Relaxed point defects in Nb2SiBe (Amm2)

Each is one defect in a periodic cell, named by the atoms that it adds and removes. Nearby atoms may have rearranged, and its site needn't be the most stable one. Unless it was free, the lattice is the bulk crystal's, which may come from another functional.

One Nb vacancy (Be12Nb23Si12), relaxed in r2SCAN:
47
Lattice="0 0 9.3785 -7.0155 5.1902 -4.6893 -7.0155 -5.1902 4.6893" pbc="T T T"
Nb -8.782 3.453 -1.426
Nb -5.262 3.478 -1.415
Si -10.602 1.614 -0.663
Si -7.011 1.742 -0.616
Si -3.512 1.742 -0.616
Be -8.789 1.731 0.668
Be -5.262 1.749 0.719
Nb -10.487 0 1.441
Nb -7.016 0 1.4
Nb -3.508 0 1.4
Nb -0.036 0 1.441
Nb -7.044 3.456 1.401
Nb -8.757 -1.737 3.263
Nb -5.262 -1.736 3.261
Nb -8.757 1.737 3.263
Nb -5.262 1.736 3.261
Si -6.936 -3.577 4.026
Si -6.936 3.577 4.026
Si -10.518 0 4.088
Si -7.013 0 4.071
Si -3.51 0 4.071
Si -0.005 0 4.088
Be -8.75 -3.459 5.357
Be -5.262 -3.482 5.435
Be -12.277 0 5.365
Be -8.751 0 5.4
Be -5.262 0 5.393
Be -1.772 0 5.4
Be -8.75 3.459 5.357
Be -5.262 3.482 5.435
Nb -10.495 -1.734 6.091
Nb -7.004 -1.747 6.075
Nb -3.52 -1.747 6.075
Nb -10.495 1.734 6.091
Nb -7.004 1.747 6.075
Nb -3.52 1.747 6.075
Nb -8.756 0 7.939
Nb -5.262 0 7.946
Nb -1.767 0 7.939
Nb -8.782 -3.453 7.953
Nb -5.262 -3.478 7.963
Si -10.602 -1.614 8.715
Si -7.011 -1.742 8.762
Si -3.512 -1.742 8.762
Be -8.789 -1.731 10.046
Be -5.262 -1.749 10.098
Nb -7.044 -3.456 10.78

One Be vacancy (Be11Nb24Si12), relaxed in r2SCAN:
47
Lattice="0 0 9.3785 -7.0155 5.1902 -4.6893 -7.0155 -5.1902 4.6893" pbc="T T T"
Nb -5.262 3.432 -1.483
Nb -8.753 3.476 -1.432
Si -10.515 1.728 -0.62
Si -7.016 1.731 -0.62
Si -3.508 1.731 -0.62
Be -8.764 1.735 0.706
Be -5.262 1.749 0.696
Nb -10.519 0 1.412
Nb -7.012 0 1.399
Nb -3.512 0 1.399
Nb -0.005 0 1.412
Nb -7.018 3.453 1.413
Nb -8.785 -1.715 3.258
Nb -5.262 -1.731 3.253
Nb -8.785 1.715 3.258
Nb -5.262 1.731 3.253
Si -7.024 -3.462 4.069
Si -13.911 0 4.144
Si -10.643 0 4.144
Si -7.021 0 4.066
Si -3.502 0 4.066
Si -7.024 3.462 4.069
Be -8.774 -3.455 5.395
Be -5.262 -3.474 5.373
Be -8.794 0 5.373
Be -5.262 0 5.388
Be -1.73 0 5.373
Be -8.774 3.455 5.395
Be -5.262 3.474 5.373
Nb -10.521 -1.737 6.102
Nb -7.014 -1.73 6.087
Nb -3.509 -1.73 6.087
Nb -10.521 1.737 6.102
Nb -7.014 1.73 6.087
Nb -3.509 1.73 6.087
Nb -8.753 -3.476 7.947
Nb -5.262 -3.432 7.896
Nb -12.277 0 7.921
Nb -8.767 0 7.937
Nb -5.262 0 7.944
Nb -1.756 0 7.937
Si -10.515 -1.728 8.758
Si -7.016 -1.731 8.759
Si -3.508 -1.731 8.759
Be -8.764 -1.735 10.084
Be -5.262 -1.749 10.074
Nb -7.018 -3.453 10.791

One Si vacancy (Be12Nb24Si11), relaxed in r2SCAN:
47
Lattice="0 0 9.3785 -7.0155 5.1902 -4.6893 -7.0155 -5.1902 4.6893" pbc="T T T"
Nb -8.769 3.468 -1.441
Nb -5.262 3.468 -1.441
Si -10.513 1.738 -0.628
Si -3.518 1.738 -0.628
Si -7.015 1.777 -0.618
Be -8.77 1.729 0.705
Be -5.261 1.729 0.705
Nb -10.516 0 1.406
Nb -7.015 0 1.393
Nb -3.515 0 1.406
Nb 0 0 1.445
Nb -7.015 3.446 1.423
Nb -8.764 -1.731 3.258
Nb -5.267 -1.731 3.258
Nb -8.764 1.731 3.258
Nb -5.267 1.731 3.258
Si -7.015 -3.479 4.081
Si -10.55 0 4.074
Si -7.015 0 4.073
Si -3.481 0 4.074
Si -7.015 3.479 4.081
Be -12.347 0 5.328
Be -1.684 0 5.328
Be -8.774 -3.467 5.388
Be -5.257 -3.467 5.388
Be -8.774 0 5.394
Be -5.257 0 5.394
Be -8.774 3.467 5.388
Be -5.257 3.467 5.388
Nb -10.523 -1.726 6.094
Nb -7.015 -1.736 6.098
Nb -3.508 -1.726 6.094
Nb -10.523 1.726 6.094
Nb -7.015 1.736 6.098
Nb -3.508 1.726 6.094
Nb -8.769 -3.468 7.938
Nb -5.262 -3.468 7.938
Nb -12.273 0 7.922
Nb -1.758 0 7.922
Nb -8.755 0 7.958
Nb -5.276 0 7.958
Si -7.015 -1.777 8.76
Si -10.513 -1.738 8.751
Si -3.518 -1.738 8.751
Be -8.77 -1.729 10.083
Be -5.261 -1.729 10.083
Nb -7.015 -3.446 10.802
